Relaxed structures from a DFT study of the gas-phase addition MoO2Cl2 + NH3 → Mo(NH2O)(OH)Cl2

They can include metastable forms and fragments. Learned potentials proposed many of the starting structures.

A free molecule (2 Cl, 3 H, 1 Mo, 1 N and 2 O atoms, triplet), relaxed in ωB97X-D3(BJ):
9
pbc="F F F"
Mo 0.132 -0.196 0.611
Cl 0.413 -2.446 0.7
Cl 0.18 0.309 2.861
N -0.81 -0.103 -1.336
H -1.329 -0.874 -1.745
H -0.658 0.65 -2.001
O -1.486 0.387 -0.202
O 1.58 0.908 0.177
H 1.979 1.365 0.933

A free molecule (2 Cl, 3 H, 1 Mo, 1 N and 2 O atoms, singlet), relaxed in ωB97X-D3(BJ):
9
pbc="F F F"
Mo -0.042 0.379 -0.539
Cl 1.672 1.861 -0.622
Cl -1.047 0.767 -2.572
N 0.807 -0.944 0.944
H 0.259 -1.417 1.658
H 1.806 -1.043 1.101
O 0.468 -1.44 -0.33
O -1.579 0.791 0.448
H -2.345 1.047 -0.089

An intermediate (2 Cl, 3 H, 1 Mo, 1 N and 2 O atoms, singlet), relaxed in ωB97X-D3(BJ):
9
pbc="F F F"
Mo -1.418 0.121 0.602
Cl -2.534 2.127 0.548
Cl -1.121 -0.798 -1.581
O 0.564 0.52 0.622
O -1.671 -1.063 1.719
N 1.402 -0.113 -0.309
H 2.072 0.57 -0.666
H 1.905 -0.875 0.15
H 0.801 -0.49 -1.084
